Relaxed crystal structures

B (Pnnm), relaxed in r2SCAN:
{"group": "Pnnm", "cell": {"a": 5.032, "b": 5.6, "c": 6.935}, "sites": [["B", "4g", 0.1479, 0.2292, 0], ["B", "4g", 0.3302, 0.9807, 0], ["B", "4g", 0.3357, 0.4924, 0], ["B", "8h", 0.1531, 0.4072, 0.2081], ["B", "8h", 0.1606, 0.7192, 0.1253]]}

BAs (F-43m), relaxed in B3LYP:
{"group": "F-43m", "cell": {"a": 4.823}, "sites": [["B", "4a", 0, 0, 0], ["As", "4c", 0.25, 0.25, 0.25]]}

NdCrB4 (Pbam), relaxed in r2SCAN:
{"group": "Pbam", "cell": {"a": 6.056, "b": 11.718, "c": 3.564}, "sites": [["Nd", "4g", 0.1221, 0.1516, 0], ["Cr", "4g", 0.1245, 0.4179, 0], ["B", "4h", 0.0252, 0.6882, 0.5], ["B", "4h", 0.1113, 0.5452, 0.5], ["B", "4h", 0.1419, 0.9672, 0.5], ["B", "4h", 0.2227, 0.8171, 0.5]]}

NdCrB4 (Pbam), no spin, relaxed in r2SCAN:
{"group": "Pbam", "cell": {"a": 6.028, "b": 11.658, "c": 3.548}, "sites": [["Nd", "4g", 0.1226, 0.151, 0], ["Cr", "4g", 0.1175, 0.4231, 0], ["B", "4h", 0.0246, 0.6883, 0.5], ["B", "4h", 0.1115, 0.5455, 0.5], ["B", "4h", 0.1423, 0.967, 0.5], ["B", "4h", 0.2263, 0.8189, 0.5]]}
